Relaxed structures: P63/mmc AgCoO2(0001) on R-3m MgB9N(0001)

4 cells of AgCoO2(0001) on 1 of MgB9N(0001), with [2-1-10] along [1-210]; the film is strained by −4.0% and −4.0% in the plane and +1.6% along its normal. The learned potential PET-MAD placed the film on the substrate, for up to three pairs of terminations. DFT then relaxed up to 6 Å on each side of the interface, with the rest of the substrate held and the rest of the film rigid, and the same atoms of each slab alone.

The interface (16 Ag, 54 B, 16 Co, 6 Mg, 6 N and 32 O atoms), relaxed in r2SCAN+rVV10:
130
Lattice="5.4759 0 0 -2.7379 4.7423 0 0 0 60.48" pbc="T T F"
Mg 5.45 0.011 7.781
B 2.739 0.655 7.89
B 1.937 2.05 7.889
B 3.545 2.05 7.877
B -0.872 2.657 9.028
B 0.871 2.66 9.03
B 0 4.17 9.029
N 0.001 0 9.845
B 0.001 1.488 10.116
B -1.448 3.998 10.115
B 1.45 3.998 10.117
B 2.738 0.099 10.729
B 1.456 2.321 10.728
B 4.023 2.322 10.729
N 2.739 1.581 11.076
B 0.001 2.143 11.779
B -0.882 3.671 11.779
B 0.884 3.672 11.779
B 0 1.006 13.028
B -1.867 4.239 13.028
B 1.867 4.239 13.028
Mg 2.738 1.581 13.169
Mg 0 3.162 14.33
B 0.871 0.503 14.472
B 4.604 0.503 14.472
B 2.738 3.736 14.472
B 1.853 1.07 15.727
B 3.623 1.07 15.727
B 2.738 2.603 15.727
N 0 3.162 16.416
B -1.283 2.421 16.756
B 1.283 2.421 16.756
B 0 4.643 16.756
B 1.283 0.741 17.398
B 4.193 0.741 17.398
B 2.738 3.26 17.398
N 0 0 17.738
B 2.738 0.559 18.428
B 1.853 2.092 18.428
B 3.623 2.092 18.428
B -0.871 2.658 19.682
B 0.871 2.658 19.682
B 0 4.168 19.682
Mg 0 0 19.824
Mg 2.738 1.581 20.985
B 0 2.155 21.126
B -0.871 3.665 21.126
B 0.871 3.665 21.126
B -0.001 1.012 22.371
B -1.853 4.228 22.377
B 1.855 4.234 22.376
N 2.736 1.58 23.072
B 1.455 0.833 23.409
B 4.019 0.84 23.41
B 2.738 3.062 23.41
B -0.001 1.673 24.023
B -1.28 3.893 24.048
B 1.279 3.906 24.041
N 0.004 3.155 24.324
B 0.889 0.491 25.092
B 4.6 0.518 25.115
B 2.742 3.717 25.096
B 1.905 1.098 26.301
B 3.579 1.083 26.332
B 2.642 2.531 26.273
Mg 0.201 2.76 26.324
Ag -0.104 4.716 28.124
Ag 3.737 2.473 28.191
O 1.931 1.341 30.034
O 4.65 1.371 30.015
O 0.54 3.741 29.998
O 3.305 3.71 30.009
Co 0.55 2.145 30.989
Co 3.288 2.14 31.041
Co -0.82 4.508 31.032
Co 1.92 4.518 30.988
O 0.543 0.569 32.009
O 3.295 0.552 32.022
O -0.812 2.927 32.028
O 1.912 2.944 32.013
Ag 0.549 0.563 34.135
Ag 3.287 0.563 34.135
Ag -0.82 2.934 34.135
Ag 1.918 2.934 34.135
O 0.549 0.564 36.256
O 3.287 0.564 36.256
O -0.82 2.935 36.256
O 1.918 2.935 36.256
Co 0.549 2.145 37.245
Co 3.287 2.145 37.245
Co -0.82 4.516 37.245
Co 1.918 4.516 37.245
O 1.918 1.353 38.235
O 4.656 1.353 38.235
O 0.549 3.725 38.235
O 3.287 3.725 38.235
Ag 1.914 1.353 40.354
Ag 4.652 1.353 40.354
Ag 0.545 3.724 40.354
Ag 3.283 3.724 40.354
O 1.916 1.356 42.474
O 4.654 1.356 42.474
O 0.547 3.727 42.474
O 3.285 3.727 42.474
Co 0.548 2.146 43.463
Co 3.286 2.146 43.463
Co -0.821 4.517 43.463
Co 1.917 4.517 43.463
O 0.548 0.566 44.45
O 3.286 0.566 44.45
O -0.821 2.937 44.45
O 1.917 2.937 44.45
Ag 0.549 0.563 46.572
Ag 3.287 0.563 46.572
Ag -0.82 2.934 46.572
Ag 1.918 2.934 46.572
O 0.547 0.567 48.673
O 3.288 0.567 48.68
O -0.819 2.938 48.68
O 1.916 2.938 48.673
Co 3.297 2.142 49.668
Co 0.539 2.153 49.679
Co -0.81 4.513 49.668
Co 1.908 4.524 49.679
O 1.917 1.358 50.613
O 4.655 1.358 50.632
O 0.548 3.729 50.632
O 3.286 3.729 50.613
Ag 1.909 1.328 52.759
Ag 3.278 3.699 52.759

The strained slab of P63/mmc AgCoO2(0001) alone (16 Ag, 16 Co and 32 O atoms), relaxed in r2SCAN+rVV10:
64
Lattice="5.4759 0 0 -2.7379 4.7423 0 0 0 38.4" pbc="T T F"
Ag 3.451 0.629 7.024
Ag 2.011 2.959 7.042
O 1.949 1.331 8.84
O 0.58 3.703 8.84
O 4.654 1.312 8.862
O 3.283 3.682 8.859
Co 0.562 2.111 9.827
Co -0.808 4.482 9.822
Co 3.302 2.113 9.853
Co 1.934 4.483 9.853
O 0.569 0.533 10.838
O -0.801 2.906 10.838
O 3.292 0.526 10.85
O 1.924 2.897 10.851
Ag 0.535 0.513 12.965
Ag 3.273 0.513 12.965
Ag -0.834 2.884 12.965
Ag 1.904 2.884 12.965
O 0.535 0.514 15.086
O 3.273 0.514 15.086
O -0.834 2.886 15.086
O 1.904 2.886 15.086
Co 0.535 2.095 16.075
Co 3.273 2.095 16.075
Co -0.834 4.466 16.075
Co 1.904 4.466 16.075
O 1.904 1.304 17.064
O 4.642 1.304 17.064
O 0.535 3.675 17.064
O 3.273 3.675 17.064
Ag 1.9 1.303 19.183
Ag 4.638 1.303 19.183
Ag 0.531 3.674 19.183
Ag 3.269 3.674 19.183
O 1.902 1.306 21.303
O 4.64 1.306 21.303
O 0.533 3.677 21.303
O 3.271 3.677 21.303
Co 0.534 2.096 22.292
Co 3.272 2.096 22.292
Co -0.835 4.467 22.292
Co 1.903 4.467 22.292
O 0.534 0.516 23.28
O 3.272 0.516 23.28
O -0.835 2.887 23.28
O 1.903 2.887 23.28
Ag 0.535 0.513 25.401
Ag 3.273 0.513 25.401
Ag -0.834 2.884 25.401
Ag 1.904 2.884 25.401
O 0.533 0.517 27.502
O 3.274 0.517 27.509
O -0.833 2.888 27.509
O 1.902 2.889 27.502
Co 0.525 2.103 28.508
Co 3.283 2.092 28.497
Co -0.824 4.463 28.497
Co 1.894 4.475 28.508
O 1.903 1.308 29.442
O 3.272 3.679 29.442
O 4.641 1.308 29.461
O 0.534 3.679 29.461
Ag 1.895 1.278 31.588
Ag 3.264 3.649 31.588
